Relaxed structures from a DFT study of an adatom of N on free-standing monolayer 1T-HfS2

They can include metastable forms and reference structures, such as a clean host or a free molecule. Learned potentials proposed many of the starting structures, and made any amorphous part.

A slab (Hf36NS72, charge +1, net moment 2 μB), relaxed in HSE06:
109
Lattice="21.8967 0 0 -10.9484 18.9631 0 0 0 19" pbc="T T F"
S 1.861 1.075 7.548
S 16.402 1.074 7.548
S 20.079 1.072 7.487
S 9.131 13.667 7.547
S 7.295 16.854 7.488
S 10.967 16.854 7.487
S 5.486 1.066 7.632
S 9.132 1.067 7.646
S 12.778 1.066 7.633
S 0.026 4.226 7.587
S 3.666 4.217 7.632
S 14.597 4.217 7.632
S 18.236 4.225 7.587
S -1.817 7.381 7.608
S 1.844 7.377 7.624
S 5.49 7.375 7.645
S 12.773 7.374 7.645
S 16.419 7.377 7.624
S -3.644 10.538 7.618
S 0.011 10.538 7.619
S 3.665 10.531 7.624
S 7.312 10.533 7.631
S 10.95 10.533 7.631
S 14.598 10.531 7.624
S -5.465 13.699 7.608
S -1.817 13.704 7.619
S 1.831 13.7 7.609
S 5.485 13.68 7.587
S 12.777 13.681 7.587
S -7.276 16.873 7.587
S -3.637 16.871 7.625
S 0.004 16.871 7.626
S 3.642 16.873 7.588
S 7.311 4.22 7.659
S 10.954 4.22 7.659
S 9.132 7.375 7.658
Hf 0.044 0.026 8.851
Hf 18.217 0.026 8.853
Hf 9.131 15.763 8.851
Hf 3.675 0 9.044
Hf 14.587 0 9.045
Hf -1.817 3.173 8.971
Hf 1.838 3.183 9.043
Hf 16.425 3.183 9.043
Hf -3.639 6.332 9.036
Hf 0.006 6.332 9.036
Hf -1.817 9.489 9.048
Hf -7.285 12.646 9.036
Hf -3.64 12.645 9.048
Hf 0.005 12.645 9.049
Hf 3.65 12.645 9.037
Hf 7.294 12.632 9.044
Hf 10.969 12.633 9.043
Hf -9.11 15.804 8.971
Hf -5.463 15.802 9.037
Hf 1.828 15.802 9.038
Hf 5.474 15.803 8.971
Hf 7.311 0.005 9.071
Hf 10.95 0.005 9.071
Hf 5.484 3.166 9.082
Hf 9.131 3.167 9.095
Hf 12.778 3.167 9.083
Hf 3.66 6.329 9.069
Hf 7.308 6.324 9.094
Hf 10.954 6.324 9.094
Hf 14.602 6.33 9.069
Hf -5.465 9.487 9.053
Hf 1.831 9.487 9.054
Hf 5.48 9.48 9.069
Hf 9.131 9.482 9.081
Hf 12.783 9.481 9.069
Hf -1.817 15.805 9.055
N 9.132 17.915 9.948
S -0.026 2.034 10.396
S 18.289 2.035 10.397
S -1.817 5.236 10.448
S -7.323 14.771 10.448
S 3.689 14.772 10.449
S 7.357 14.821 10.396
S 10.905 14.821 10.396
S -9.2 17.924 10.396
S 5.566 17.923 10.397
S 3.631 2.096 10.482
S 7.299 2.103 10.515
S 10.965 2.103 10.515
S 14.633 2.096 10.482
S 1.815 5.256 10.484
S 5.471 5.27 10.514
S 9.132 5.272 10.528
S 12.793 5.27 10.514
S 16.448 5.255 10.483
S -3.639 8.424 10.48
S 0.005 8.424 10.48
S 3.653 8.436 10.499
S 7.303 8.444 10.514
S 10.96 8.444 10.514
S 14.61 8.435 10.498
S -5.473 11.6 10.48
S -1.817 11.593 10.482
S 1.838 11.6 10.48
S 5.488 11.616 10.484
S 9.131 11.624 10.481
S 12.775 11.616 10.483
S -3.651 14.755 10.481
S 0.017 14.755 10.481
S -5.489 17.907 10.484
S -1.816 17.909 10.5
S 1.856 17.908 10.485
S 9.131 17.912 11.513

A slab (Hf36NS72, charge +1), relaxed in HSE06:
109
Lattice="21.8967 0 0 -10.9484 18.9631 0 0 0 19" pbc="T T F"
S 20.168 1.112 7.591
S 16.388 0.994 7.736
S 12.607 1.119 7.729
S 18.239 4.237 7.732
S 1.852 1.039 7.82
S 0.043 4.239 7.775
S 14.56 4.219 7.797
S 9.118 7.349 7.846
S -1.811 7.402 7.817
S 1.84 7.387 7.842
S 12.758 7.384 7.842
S 16.417 7.402 7.81
S 7.303 10.464 7.809
S 5.467 13.655 7.844
S 7.289 16.747 7.788
S 10.95 16.776 7.832
S 5.47 1.041 7.897
S 9.095 1.047 7.909
S 3.662 4.202 7.856
S 7.29 4.194 7.884
S 10.914 4.211 7.86
S 5.47 7.35 7.856
S 3.646 10.546 7.871
S 10.955 10.547 7.858
S -3.645 10.559 7.873
S 0.013 10.56 7.878
S 14.601 10.555 7.873
S -5.472 13.7 7.912
S -1.814 13.704 7.908
S 1.85 13.717 7.915
S 12.781 13.689 7.89
S 9.156 13.766 7.89
S -7.293 16.848 7.899
S -3.65 16.855 7.925
S 0.008 16.859 7.923
S 3.758 16.868 7.971
Hf 18.401 0.037 8.907
Hf 14.353 0.157 8.993
Hf -1.8 3.2 9.143
Hf 16.439 3.166 9.155
Hf -3.645 6.335 9.208
Hf 0.011 6.33 9.247
Hf 14.61 6.339 9.226
Hf 7.352 12.59 9.185
Hf 10.914 18.917 9.17
Hf 1.816 3.143 9.255
Hf 5.455 3.159 9.321
Hf 9.094 3.169 9.341
Hf 12.728 3.255 9.288
Hf 3.645 6.31 9.291
Hf 7.284 6.314 9.3
Hf 10.928 6.349 9.283
Hf -5.472 9.493 9.291
Hf -1.82 9.49 9.287
Hf 1.828 9.471 9.3
Hf 5.476 9.463 9.289
Hf 9.129 9.469 9.272
Hf 12.778 9.494 9.288
Hf -3.65 12.641 9.338
Hf 0.012 12.646 9.332
Hf 14.59 12.644 9.342
Hf 10.932 12.652 9.296
Hf 5.567 15.663 9.293
Hf -5.482 15.792 9.35
Hf -1.826 15.786 9.339
Hf 1.85 15.803 9.347
Hf 12.763 15.799 9.297
Hf -7.327 18.959 9.314
Hf 3.66 12.597 9.355
Hf -3.697 18.96 9.352
Hf -0.1 18.956 9.359
Hf 9.112 15.911 9.451
N 9.125 18.046 10.017
S 18.28 2.026 10.498
S 14.621 2.044 10.583
S -0.062 2.072 10.612
S -1.838 5.232 10.631
S 16.437 5.219 10.628
S 3.609 2.109 10.733
S 10.964 2.128 10.737
S 1.799 5.249 10.694
S 5.463 5.268 10.74
S 9.126 5.282 10.74
S 12.795 5.281 10.711
S -3.646 8.394 10.693
S -0.003 8.407 10.712
S 3.65 8.413 10.724
S 7.306 8.422 10.718
S 10.952 8.422 10.72
S 14.605 8.403 10.703
S 5.513 11.556 10.706
S 9.12 11.559 10.702
S 12.759 11.579 10.744
S 7.295 14.567 10.716
S -9.215 17.935 10.706
S 1.909 18.007 10.667
S 7.281 2.113 10.771
S -5.47 11.569 10.756
S -1.812 11.577 10.75
S 1.834 11.574 10.762
S -3.644 14.745 10.778
S -7.318 14.752 10.766
S 0.03 14.763 10.774
S 3.703 14.764 10.756
S 10.938 14.776 10.774
S -5.507 17.914 10.776
S -1.833 17.908 10.794
S 6.273 17.729 10.975
S 8.339 17.538 11.409

A slab (Hf36NS72, net moment 1 μB), relaxed in HSE06:
109
Lattice="21.8967 0 0 -10.9484 18.9631 0 0 0 19" pbc="T T F"
S 16.399 1.051 7.616
S 20.034 1.075 7.58
S 14.565 4.232 7.643
S 18.237 4.234 7.614
S 1.952 1.074 7.724
S 9.092 1.059 7.743
S 12.749 1.057 7.667
S 0.035 4.225 7.667
S 10.906 4.23 7.72
S -1.81 7.386 7.665
S 1.858 7.372 7.733
S 12.738 7.403 7.719
S 16.407 7.394 7.664
S 0.019 10.533 7.706
S 3.672 10.523 7.75
S -3.649 10.552 7.698
S 14.577 10.56 7.741
S -1.828 13.699 7.726
S 1.837 13.681 7.708
S 5.493 13.669 7.737
S 10.993 16.736 7.725
S -0.014 16.848 7.701
S 3.647 16.837 7.669
S 7.307 16.82 7.67
S 3.681 4.211 7.789
S 7.253 4.203 7.801
S 5.476 7.372 7.791
S 9.095 7.392 7.782
S 7.302 10.536 7.792
S 10.934 10.581 7.801
S -5.48 13.74 7.796
S 9.141 13.67 7.791
S -3.69 16.839 7.797
S 5.361 0.998 7.914
S 12.764 13.821 7.914
S -7.312 16.864 7.987
Hf 18.271 0.007 9.04
Hf 20.077 3.137 9.038
Hf 16.422 3.161 9.032
Hf -10.878 18.923 8.966
Hf 10.935 -0.002 9.129
Hf 14.6 0.004 9.073
Hf 12.767 3.16 9.098
Hf -0.004 6.315 9.12
Hf 14.596 6.327 9.096
Hf 18.245 6.317 9.069
Hf -5.479 9.495 9.125
Hf -1.827 9.478 9.117
Hf 0 12.642 9.14
Hf 1.826 15.807 9.121
Hf 5.478 15.81 9.125
Hf 1.802 3.139 9.154
Hf 9.111 3.151 9.184
Hf 3.646 6.304 9.221
Hf 7.288 6.311 9.23
Hf 10.942 6.325 9.171
Hf 1.827 9.477 9.163
Hf 5.478 9.48 9.222
Hf 9.127 9.497 9.231
Hf 12.775 9.498 9.183
Hf -3.654 12.639 9.17
Hf 3.655 12.643 9.165
Hf -7.316 12.682 9.204
Hf 7.312 12.654 9.224
Hf -1.824 15.809 9.172
Hf 9.131 15.833 9.158
Hf -3.692 18.958 9.206
Hf 5.449 3.114 9.264
Hf 10.977 12.688 9.265
Hf -5.467 15.799 9.339
Hf -9.126 15.97 9.529
Hf -7.445 18.881 9.529
N -9.432 18.088 10.102
S -0.055 2.083 10.494
S 14.615 2.114 10.503
S 18.238 2.114 10.475
S -1.848 5.248 10.504
S 16.427 5.251 10.501
S -3.645 8.405 10.534
S 1.848 17.918 10.538
S 5.48 17.94 10.507
S 9.118 17.971 10.497
S 10.977 2.103 10.57
S 1.782 5.269 10.597
S 9.141 5.26 10.628
S 12.795 5.256 10.554
S -0.015 8.418 10.566
S 3.631 8.436 10.634
S 10.964 8.417 10.628
S 14.616 8.406 10.568
S -5.443 11.546 10.598
S -1.805 11.565 10.575
S 1.822 11.59 10.589
S 5.458 11.6 10.636
S 0.03 14.743 10.577
S 3.651 14.767 10.57
S 7.276 14.786 10.601
S -1.772 17.904 10.601
S 7.323 2.107 10.659
S 3.576 2.161 10.73
S 5.465 5.273 10.671
S 7.298 8.428 10.66
S 9.115 11.594 10.673
S 12.787 11.567 10.659
S -3.57 14.703 10.655
S 10.866 14.786 10.732
S -7.208 14.63 10.755
S -5.326 17.891 10.756
S -8.514 17.557 11.42

A slab (Hf36NS72, net moment 1 μB), relaxed in HSE06:
109
Lattice="21.8967 0 0 -10.9484 18.9631 0 0 0 19" pbc="T T F"
S 0.003 4.26 7.808
S -1.838 7.411 7.84
S 1.842 7.411 7.848
S 10.946 10.448 7.83
S 9.117 13.61 7.782
S 12.778 13.609 7.777
S 1.86 1.057 7.887
S 20.04 1.056 7.883
S 3.7 4.224 7.893
S 18.196 4.223 7.88
S 9.125 7.321 7.897
S 12.767 7.32 7.889
S 5.497 7.37 7.884
S 16.399 7.37 7.871
S 7.295 10.511 7.866
S 14.599 10.51 7.856
S -3.655 10.564 7.879
S 0.002 10.579 7.888
S 3.658 10.563 7.889
S -5.472 13.726 7.898
S -1.825 13.737 7.934
S 1.828 13.736 7.936
S 5.473 13.725 7.906
S 10.948 16.891 7.857
S 9.105 1.033 8.023
S 12.788 1.032 8.02
S 5.473 1.053 7.978
S 16.42 1.053 7.964
S 7.304 4.175 7.971
S 10.946 4.164 7.98
S 14.588 4.174 7.96
S -7.324 16.902 7.958
S -3.663 16.888 8.001
S 0 16.877 8.006
S 3.663 16.885 8
S 7.326 16.899 7.959
Hf 10.949 12.55 9.236
Hf 9.168 15.675 9.172
Hf 12.731 15.673 9.166
Hf 0.001 0.109 9.301
Hf 3.682 0.082 9.341
Hf 18.207 0.086 9.326
Hf -1.819 3.227 9.256
Hf 1.818 3.228 9.266
Hf -3.645 6.347 9.288
Hf 3.645 6.347 9.302
Hf 14.595 6.321 9.344
Hf 0 6.368 9.26
Hf 9.12 9.445 9.3
Hf 12.776 9.445 9.293
Hf -5.471 9.474 9.298
Hf -1.827 9.506 9.299
Hf 1.827 9.506 9.306
Hf 5.472 9.475 9.311
Hf 7.29 12.601 9.301
Hf 14.607 12.6 9.292
Hf -3.656 12.651 9.336
Hf 3.657 12.651 9.344
Hf 5.472 3.2 9.421
Hf 9.12 3.159 9.44
Hf 12.775 3.159 9.434
Hf 16.423 3.203 9.408
Hf 7.3 6.32 9.357
Hf 10.948 6.302 9.366
Hf 0 12.657 9.359
Hf -5.508 15.797 9.384
Hf -1.836 15.802 9.411
Hf 1.836 15.802 9.412
Hf 5.508 15.797 9.386
Hf 10.947 0.001 9.454
Hf -3.646 18.956 9.481
Hf 3.643 18.956 9.476
S -0.005 2.26 10.691
S -1.815 5.307 10.71
S 1.809 5.308 10.719
S -3.646 8.444 10.731
S -0.002 8.443 10.722
S 3.644 8.445 10.742
S 14.602 8.436 10.748
S -5.493 11.583 10.75
S 9.139 11.564 10.715
S 12.761 11.563 10.71
S 10.951 14.649 10.652
S -7.38 14.723 10.719
S 7.38 14.727 10.724
S 3.588 2.131 10.789
S 18.305 2.132 10.777
S 5.444 5.306 10.802
S 9.116 5.29 10.827
S 12.784 5.29 10.82
S 16.452 5.306 10.789
S 7.296 8.438 10.759
S 10.95 8.433 10.752
S -1.836 11.59 10.769
S 1.833 11.592 10.773
S 5.494 11.585 10.761
S -3.686 14.739 10.809
S 0 14.742 10.827
S 3.686 14.742 10.813
S -5.573 17.912 10.844
S 5.574 17.918 10.837
S 7.271 2.124 10.869
S 10.95 2.113 10.876
S 14.627 2.126 10.86
S -9.359 17.633 10.929
S 9.369 17.636 10.938
S -1.838 17.897 10.89
S 1.839 17.899 10.89
N 10.955 18.33 11.223

A slab (Hf36NS72, charge -1), relaxed in HSE06:
109
Lattice="21.8967 0 0 -10.9484 18.9631 0 0 0 19" pbc="T T F"
S 9.123 1.052 7.604
S 12.78 1.059 7.62
S 7.299 4.214 7.605
S 10.964 4.22 7.61
S 1.807 7.362 7.635
S 5.472 7.374 7.605
S 9.137 7.385 7.61
S 12.79 7.384 7.638
S -3.653 10.533 7.639
S -0.01 10.525 7.615
S 3.642 10.531 7.598
S 7.307 10.538 7.621
S -1.838 13.691 7.615
S 1.819 13.692 7.597
S 5.48 13.703 7.626
S -3.669 16.847 7.633
S -0.007 16.852 7.598
S 3.658 16.857 7.626
S 5.47 1.046 7.654
S 16.437 1.062 7.706
S -0.026 4.192 7.729
S 3.64 4.214 7.655
S 14.632 4.208 7.665
S 18.283 4.182 7.746
S -1.822 7.359 7.666
S 16.435 7.369 7.662
S 14.599 10.549 7.661
S 10.96 10.567 7.665
S -5.487 13.706 7.665
S 9.137 13.704 7.706
S 12.763 13.743 7.746
S -7.332 16.844 7.727
S 7.324 16.87 7.753
S 1.778 1.027 7.852
S 20.148 0.997 7.954
S 10.937 16.95 7.954
Hf 10.945 -0.001 9.031
Hf 9.124 3.158 9.029
Hf 7.297 6.323 9.029
Hf 1.828 9.479 9.048
Hf 5.472 9.479 9.031
Hf -0.003 12.64 9.037
Hf 3.648 12.641 9.035
Hf -1.825 15.807 9.047
Hf 1.823 15.802 9.034
Hf 3.622 0.019 9.139
Hf 7.287 0.002 9.062
Hf 1.827 3.128 9.14
Hf 5.474 3.161 9.063
Hf 12.774 3.156 9.059
Hf -3.635 6.314 9.111
Hf 0.018 6.314 9.121
Hf 3.645 6.31 9.063
Hf 10.949 6.321 9.05
Hf 14.602 6.323 9.083
Hf -5.469 9.485 9.082
Hf -1.823 9.478 9.072
Hf 9.119 9.484 9.059
Hf 12.777 9.484 9.083
Hf -3.652 12.646 9.071
Hf 7.29 12.645 9.08
Hf -7.298 12.658 9.11
Hf -5.472 15.822 9.12
Hf 5.473 15.802 9.098
Hf 3.647 18.954 9.079
Hf 18.228 0.031 9.192
Hf 16.425 3.166 9.156
Hf 10.954 12.64 9.156
Hf 9.141 15.77 9.194
Hf -1.79 3.156 9.258
Hf -9.111 15.835 9.258
Hf 10.879 18.923 9.695
S 7.325 2.119 10.485
S 10.941 2.105 10.474
S 14.56 2.101 10.528
S 1.863 5.33 10.542
S 5.498 5.284 10.486
S 9.124 5.267 10.468
S 12.762 5.267 10.495
S -3.646 8.448 10.522
S 3.657 8.446 10.478
S 7.293 8.423 10.475
S 10.943 8.419 10.495
S 14.599 8.429 10.517
S 0.01 8.459 10.511
S -5.455 11.583 10.521
S -1.814 11.596 10.492
S 1.82 11.591 10.471
S 5.446 11.569 10.48
S 9.099 11.559 10.528
S -3.618 14.743 10.509
S 0 14.744 10.47
S 3.61 14.727 10.486
S -5.401 17.911 10.54
S -1.806 17.907 10.477
S 1.794 17.895 10.48
S 3.713 2.143 10.563
S 18.206 2.117 10.644
S -1.826 5.34 10.595
S 16.41 5.291 10.551
S 12.787 11.566 10.551
S -7.236 14.712 10.594
S 7.216 14.675 10.558
S 10.937 14.708 10.644
S 5.369 17.875 10.557
S 0.066 2.342 10.733
S -8.886 17.85 10.732
S 8.729 17.683 10.844
N 10.082 18.456 11.403

A slab (Hf36NS72, charge -1), relaxed in HSE06:
109
Lattice="21.8967 0 0 -10.9484 18.9631 0 0 0 19" pbc="T T F"
S 9.121 1.059 7.641
S 12.773 1.053 7.623
S 10.933 4.22 7.632
S 14.593 4.215 7.618
S -1.808 7.366 7.639
S 12.759 7.383 7.628
S 16.421 7.376 7.615
S -3.642 10.531 7.611
S 0.012 10.528 7.628
S 3.656 10.533 7.65
S 14.591 10.534 7.631
S -5.474 13.701 7.636
S -1.815 13.693 7.614
S 1.838 13.692 7.631
S 3.667 16.848 7.645
S -3.652 16.857 7.642
S 0.009 16.853 7.618
S 16.425 1.045 7.659
S 5.464 1.058 7.72
S 0.032 4.196 7.721
S 7.269 4.206 7.681
S 18.25 4.219 7.652
S 1.826 7.361 7.672
S 5.467 7.367 7.672
S 9.11 7.38 7.654
S 7.3 10.544 7.669
S 10.939 10.56 7.674
S 5.486 13.704 7.672
S 9.135 13.736 7.742
S 12.762 13.695 7.702
S 7.329 16.843 7.723
S 20.119 1.026 7.84
S 3.62 4.182 7.752
S -7.315 16.872 7.754
S 1.757 0.998 7.947
S 10.963 16.948 7.941
Hf 12.774 3.157 9.048
Hf 14.601 6.322 9.045
Hf -5.47 9.478 9.044
Hf -3.645 12.641 9.047
Hf 10.952 -0.001 9.053
Hf 14.611 0.001 9.074
Hf 18.279 0.019 9.136
Hf 20.069 3.129 9.124
Hf 9.124 3.154 9.08
Hf 16.423 3.16 9.067
Hf -3.645 6.311 9.066
Hf -0.017 6.314 9.12
Hf 3.637 6.313 9.117
Hf 7.297 6.321 9.099
Hf 10.949 6.32 9.071
Hf -1.826 9.479 9.058
Hf 1.825 9.477 9.081
Hf 5.471 9.483 9.092
Hf 9.122 9.483 9.095
Hf 12.777 9.484 9.073
Hf -7.287 12.642 9.085
Hf 0.006 12.64 9.054
Hf 3.655 12.646 9.083
Hf 7.3 12.657 9.113
Hf -5.47 15.802 9.108
Hf -1.82 15.802 9.054
Hf 1.829 15.807 9.065
Hf 5.476 15.821 9.124
Hf -3.649 18.953 9.096
Hf 3.665 0.031 9.205
Hf 5.473 3.164 9.168
Hf 10.944 12.641 9.158
Hf 9.114 15.834 9.245
Hf 12.761 15.766 9.177
Hf 1.79 3.156 9.257
Hf -10.873 18.927 9.68
S 7.335 2.1 10.546
S 10.958 2.105 10.496
S 14.579 2.118 10.497
S -1.86 5.326 10.538
S 9.134 5.267 10.515
S 12.776 5.267 10.487
S 16.405 5.281 10.493
S -3.655 8.443 10.487
S 3.648 8.446 10.53
S 7.299 8.429 10.529
S 10.955 8.421 10.512
S 14.605 8.423 10.489
S -0.008 8.455 10.517
S -5.448 11.57 10.491
S -1.82 11.589 10.485
S 1.818 11.593 10.505
S 5.46 11.582 10.529
S 12.798 11.563 10.535
S -3.612 14.726 10.5
S 0.003 14.743 10.489
S 3.625 14.742 10.52
S -1.792 17.895 10.499
S 1.813 17.907 10.494
S 5.412 17.911 10.545
S 18.193 2.142 10.558
S 1.825 5.338 10.596
S 5.485 5.29 10.563
S 9.112 11.569 10.556
S -7.222 14.678 10.559
S 7.245 14.714 10.592
S 10.962 14.712 10.636
S -5.369 17.872 10.571
S 3.685 2.115 10.651
S -0.074 2.346 10.719
S 8.901 17.848 10.724
S -8.736 17.67 10.838
N -10.04 18.528 11.389

A slab (Hf36NS72, net moment 1 μB), relaxed in HSE06:
109
Lattice="21.8967 0 0 -10.9484 18.9631 0 0 0 19" pbc="T T F"
S 5.49 1.085 7.619
S 9.123 1.06 7.61
S 12.78 1.054 7.61
S 7.289 4.216 7.637
S 10.948 4.218 7.616
S 14.609 4.21 7.621
S -1.818 7.368 7.63
S 1.819 7.372 7.637
S 5.473 7.375 7.633
S 9.122 7.377 7.626
S 12.772 7.376 7.619
S 16.427 7.371 7.616
S -3.648 10.532 7.607
S 0.002 10.533 7.616
S 3.648 10.537 7.625
S 7.3 10.538 7.635
S 10.944 10.544 7.641
S 14.593 10.533 7.618
S -5.484 13.698 7.616
S -1.824 13.694 7.6
S 1.828 13.694 7.614
S 5.476 13.703 7.637
S 12.754 13.666 7.623
S -3.656 16.862 7.612
S 0.004 16.856 7.602
S 3.661 16.853 7.626
S 16.44 1.047 7.652
S 0.008 4.203 7.675
S 3.638 4.205 7.673
S 18.263 4.205 7.655
S 9.128 13.711 7.678
S -7.328 16.872 7.676
S 7.315 16.855 7.676
S 1.755 1.009 7.815
S 20.146 1.012 7.821
S 10.952 16.939 7.816
Hf 10.965 0.001 9.032
Hf 3.729 0.073 9.016
Hf 12.78 3.158 9.043
Hf 14.603 6.318 9.047
Hf -5.466 9.467 9.04
Hf -1.825 9.482 9.05
Hf -3.645 12.643 9.032
Hf 0.002 12.641 9.043
Hf 12.749 15.698 9.019
Hf -1.823 15.799 9.028
Hf 1.825 15.804 9.046
Hf 14.612 -0.001 9.06
Hf 18.268 0.008 9.121
Hf 20.077 3.14 9.122
Hf 1.811 3.173 9.145
Hf 5.486 3.2 9.106
Hf 9.133 3.164 9.055
Hf 16.427 3.159 9.075
Hf -3.64 6.31 9.065
Hf -0.01 6.321 9.087
Hf 3.638 6.33 9.066
Hf 7.303 6.332 9.062
Hf 10.955 6.318 9.056
Hf 1.821 9.483 9.06
Hf 5.467 9.486 9.059
Hf 9.118 9.474 9.065
Hf 12.775 9.473 9.061
Hf -7.277 12.613 9.066
Hf 3.647 12.645 9.059
Hf 7.286 12.648 9.069
Hf 10.922 12.614 9.112
Hf -5.476 15.804 9.061
Hf 5.47 15.813 9.087
Hf 9.105 15.808 9.148
Hf -3.613 18.959 9.06
Hf -10.887 18.927 9.485
S 3.685 2.095 10.538
S 7.319 2.104 10.495
S 10.953 2.103 10.476
S 14.585 2.109 10.491
S 18.218 2.124 10.548
S -1.838 5.308 10.525
S 1.836 5.31 10.534
S 5.48 5.288 10.515
S 9.129 5.269 10.489
S 12.775 5.265 10.481
S 16.415 5.278 10.494
S -3.653 8.441 10.484
S -0.004 8.447 10.497
S 3.648 8.44 10.497
S 7.296 8.43 10.498
S 10.949 8.422 10.492
S 14.604 8.425 10.482
S -5.461 11.585 10.481
S -1.828 11.596 10.474
S 1.817 11.595 10.487
S 5.463 11.585 10.498
S 9.109 11.574 10.519
S 12.786 11.573 10.501
S -7.29 14.728 10.487
S -3.641 14.747 10.472
S 3.631 14.745 10.495
S 7.267 14.72 10.536
S 10.977 14.726 10.542
S -0.007 14.751 10.471
S -5.448 17.915 10.485
S -1.813 17.903 10.475
S 1.811 17.908 10.478
S 5.432 17.902 10.522
S -0.003 2.273 10.637
S 8.979 17.833 10.638
S -8.85 17.755 10.772
N -10.163 18.518 11.4

A slab (Hf36NS72, charge +2, net moment 1 μB), relaxed in rev-vdW-DF2:
109
Lattice="21.7761 0 0 -10.888 18.8586 0 0 0 19" pbc="T T F"
S 16.284 1.017 7.614
S 20.078 1.09 7.586
S 7.218 16.695 7.597
S 12.539 1.11 7.717
S 14.452 4.199 7.732
S 18.158 4.218 7.664
S 16.326 7.355 7.736
S 9.09 13.554 7.692
S 10.936 16.779 7.708
S 0.069 4.197 7.789
S 12.662 7.327 7.792
S -1.774 7.353 7.776
S 7.253 10.409 7.808
S -3.608 10.502 7.802
S 0.034 10.495 7.843
S 10.876 10.455 7.792
S 14.517 10.485 7.784
S 5.444 13.537 7.765
S -5.424 13.645 7.837
S 12.719 13.616 7.78
S 3.703 16.779 7.85
S 1.814 1.029 7.877
S 5.431 1.048 7.94
S 9.042 1.05 7.927
S 3.635 4.165 7.921
S 7.235 4.167 7.937
S 10.833 4.18 7.863
S 1.851 7.329 7.86
S 5.438 7.299 7.898
S 9.045 7.293 7.858
S 3.641 10.47 7.866
S -1.791 13.641 7.858
S 1.844 13.634 7.861
S -7.239 16.791 7.864
S -3.625 16.787 7.908
S 0.001 16.782 7.889
Hf 18.237 0.054 8.81
Hf 14.306 0.148 8.965
Hf 9.108 15.663 8.995
Hf -1.811 3.19 9.122
Hf 16.331 3.177 9.079
Hf 5.52 15.571 9.123
Hf -3.623 6.31 9.155
Hf 14.529 6.308 9.177
Hf -5.432 9.44 9.219
Hf -1.806 9.439 9.249
Hf 12.718 9.423 9.231
Hf 7.287 12.489 9.216
Hf 10.92 12.543 9.218
Hf -7.241 12.566 9.245
Hf -9.058 15.69 9.227
Hf 10.848 18.822 9.243
Hf 1.804 3.127 9.334
Hf 12.661 3.229 9.286
Hf 0.006 6.293 9.261
Hf 10.868 6.305 9.296
Hf 1.814 9.415 9.308
Hf 5.441 9.393 9.324
Hf 9.081 9.404 9.274
Hf 3.62 12.533 9.324
Hf -3.62 12.572 9.285
Hf 0.009 12.578 9.301
Hf -5.439 15.707 9.324
Hf -1.81 15.702 9.326
Hf 1.836 15.723 9.298
Hf 5.426 3.136 9.408
Hf 9.047 3.146 9.389
Hf 3.622 6.269 9.362
Hf 7.246 6.27 9.368
Hf -7.284 18.848 9.365
Hf -3.67 18.855 9.389
Hf -0.085 18.852 9.374
N 8.972 17.811 10.033
S 18.143 2.003 10.444
S 14.573 2.038 10.559
S -1.857 5.2 10.63
S 16.347 5.191 10.587
S 7.353 14.651 10.572
S 10.805 14.708 10.605
S -0.12 2.038 10.67
S 12.748 5.258 10.71
S -3.635 8.351 10.657
S -0.018 8.37 10.724
S 10.912 8.394 10.722
S 14.532 8.365 10.662
S -5.449 11.507 10.701
S -1.806 11.515 10.727
S 5.492 11.539 10.725
S 9.095 11.532 10.686
S 12.697 11.527 10.684
S -7.3 14.652 10.717
S 3.735 14.717 10.692
S -9.184 17.776 10.723
S 1.94 17.892 10.657
S 3.576 2.076 10.819
S 7.253 2.087 10.845
S 10.93 2.11 10.774
S 1.763 5.224 10.766
S 5.432 5.244 10.829
S 9.096 5.257 10.799
S 3.624 8.387 10.78
S 7.279 8.399 10.768
S 1.829 11.531 10.763
S -3.626 14.65 10.763
S 0.048 14.682 10.758
S 6.039 17.709 10.845
S -5.476 17.785 10.812
S -1.806 17.793 10.82
S 8.088 17.767 11.414
